Relaxed crystal structures

SrTi11O20 (P-1), relaxed in r2SCAN+U:
{"group": "P-1", "cell": {"a": 7.186, "b": 7.738, "c": 13.26, "alpha": 90.49, "beta": 92.9, "gamma": 103.87}, "sites": [["Sr", "2i", 0.0408, 0.1805, 0.2353], ["Ti", "2i", 0.1361, 0.3588, 0.7145], ["Ti", "2i", 0.1756, 0.5712, 0.072], ["Ti", "2i", 0.1766, 0.4224, 0.4863], ["Ti", "2i", 0.1912, 0.0616, 0.5688], ["Ti", "2i", 0.1843, 0.2841, 0.9184], ["Ti", "2i", 0.1857, 0.9248, 1.0007], ["Ti", "2i", 0.2013, 0.8073, 0.4206], ["Ti", "2i", 0.4623, 0.5682, 0.2911], ["Ti", "2i", 0.4832, 0.775, 0.6311], ["Ti", "2i", 0.4899, 0.0645, 0.7943], ["Ti", "2i", 0.4876, 0.7037, 0.8745], ["O", "2i", 0.0047, 0.8359, 0.5265], ["O", "2i", 0.0034, 0.321, 0.0279], ["O", "2i", 0.0044, 0.3971, 0.8267], ["O", "2i", 0.0042, 0.1202, 0.6699], ["O", "2i", 0.0022, 0.5527, 0.3976], ["O", "2i", 0.0257, 0.0445, 0.905], ["O", "2i", 0.3239, 0.6748, 0.5154], ["O", "2i", 0.3161, 0.9542, 0.6683], ["O", "2i", 0.3308, 0.8811, 0.8735], ["O", "2i", 0.3172, 0.3222, 0.6004], ["O", "2i", 0.3255, 0.5341, 0.9532], ["O", "2i", 0.3181, 0.3853, 0.3703], ["O", "2i", 0.3348, 0.1829, 0.027], ["O", "2i", 0.3383, 0.4519, 0.1697], ["O", "2i", 0.3407, 0.8256, 0.0994], ["O", "2i", 0.3343, 0.0523, 0.4517], ["O", "2i", 0.3374, 0.2569, 0.7969], ["O", "2i", 0.3457, 0.5832, 0.7348], ["O", "2i", 0.3588, 0.7643, 0.3044], ["O", "2i", 0.382, 0.1202, 0.2344]]}

Ti2RuO6 (P21/c), relaxed in r2SCAN+U:
{"group": "P2_1/c", "cell": {"a": 7.528, "b": 4.61, "c": 5.475, "beta": 95.02}, "sites": [["Ru", "2a", 0, 0, 0], ["Ti", "4e", 0.3361, -0.0025, 0.3249], ["O", "4e", 0.1019, 0.3, 0.8047], ["O", "4e", 0.4351, 0.3062, 0.1304], ["O", "4e", 0.7628, 0.2986, 0.4621]]}

Ti2OsO6 (P21/c), relaxed in r2SCAN+U:
{"group": "P2_1/c", "cell": {"a": 7.491, "b": 4.653, "c": 5.497, "beta": 96.23}, "sites": [["Os", "2a", 0, 0, 0], ["Ti", "4e", 0.3367, -0.0005, 0.3147], ["O", "4e", 0.1007, 0.2966, 0.8055], ["O", "4e", 0.4347, 0.3063, 0.1283], ["O", "4e", 0.7627, 0.2941, 0.4688]]}

Ti3Os2O10 (P42/mnm), relaxed in r2SCAN+U:
{"group": "P4_2/mnm", "cell": {"a": 4.651, "c": 14.743}, "sites": [["Ti", "2a", 0, 0, 0], ["Os", "4e", 0, 0, 0.2018], ["Ti", "4e", 0, 0, 0.4005], ["O", "4f", 0.3053, 0.3053, 0], ["O", "8j", 0.2947, 0.2947, 0.198], ["O", "8j", 0.3004, 0.3004, 0.4013]]}

Ti3OsReO10 (P-421m), relaxed in r2SCAN+U:
{"group": "P-42_1m", "cell": {"a": 4.64, "c": 14.914}, "sites": [["Os", "2c", 0, 0.5, 0.9521], ["Ti", "2c", 0, 0.5, 0.1495], ["Ti", "2c", 0, 0.5, 0.3461], ["Re", "2c", 0, 0.5, 0.5513], ["Ti", "2c", 0, 0.5, 0.7532], ["O", "4e", 0.2954, 0.7954, 0.9484], ["O", "4e", 0.2997, 0.7997, 0.1499], ["O", "4e", 0.3032, 0.8032, 0.3461], ["O", "4e", 0.3044, 0.8044, 0.5521], ["O", "4e", 0.3053, 0.8053, 0.7518]]}

Ti2OsO6 (P21/c), relaxed in r2SCAN+U:
{"group": "P2_1/c", "cell": {"a": 7.692, "b": 4.551, "c": 5.517, "beta": 102.29}, "sites": [["Os", "2a", 0, 0, 0], ["Ti", "4e", 0.3384, -0.0073, 0.78], ["O", "4e", 0.1096, 0.2871, 0.2507], ["O", "4e", 0.4442, 0.2701, 0.6014], ["O", "4e", 0.229, 0.726, 0.5378]]}

Ti2ReO6 (P21/c), relaxed in r2SCAN+U:
{"group": "P2_1/c", "cell": {"a": 7.578, "b": 4.639, "c": 5.506, "beta": 94.5}, "sites": [["Re", "2a", 0, 0, 0], ["Ti", "4e", 0.3376, -0.0036, 0.3336], ["O", "4e", 0.1042, 0.3091, 0.8048], ["O", "4e", 0.4346, 0.3056, 0.1287], ["O", "4e", 0.764, 0.3028, 0.4614]]}

LaTiO3 (Pnma), relaxed in HSE06:
{"group": "Pbnm", "cell": {"a": 5.632, "b": 5.616, "c": 7.879}, "sites": [["La", "4c", 0.9911, 0.0553, 0.25], ["Ti", "4b", 0, 0.5, 0], ["O", "4c", 0.0859, 0.4921, 0.25], ["O", "8d", 0.7085, 0.2979, 0.044]]}

Ti2ReO6 (P21/c), relaxed in r2SCAN+U:
{"group": "P2_1/c", "cell": {"a": 7.685, "b": 4.575, "c": 5.562, "beta": 102.64}, "sites": [["Re", "2a", 0, 0, 0], ["Ti", "4e", 0.339, -0.0034, 0.7755], ["O", "4e", 0.1128, 0.2909, 0.2564], ["O", "4e", 0.445, 0.269, 0.5987], ["O", "4e", 0.2276, 0.7258, 0.5381]]}

Ti2IrO6 (P21/c), relaxed in SCAN:
{"group": "P2_1/c", "cell": {"a": 7.557, "b": 4.588, "c": 5.454, "beta": 94.73}, "sites": [["Ir", "2a", 0, 0, 0], ["Ti", "4e", 0.3373, -0.0052, 0.3305], ["O", "4e", 0.1037, 0.3012, 0.8053], ["O", "4e", 0.4352, 0.3069, 0.1318], ["O", "4e", 0.7624, 0.2979, 0.4584]]}

Ti2IrO6 (P21/c), relaxed in r2SCAN+U:
{"group": "P2_1/c", "cell": {"a": 7.711, "b": 4.535, "c": 5.501, "beta": 102.68}, "sites": [["Ir", "2a", 0, 0, 0], ["Ti", "4e", 0.3385, -0.0072, 0.7756], ["O", "4e", 0.1105, 0.2883, 0.254], ["O", "4e", 0.4451, 0.2692, 0.599], ["O", "4e", 0.2289, 0.7265, 0.5341]]}
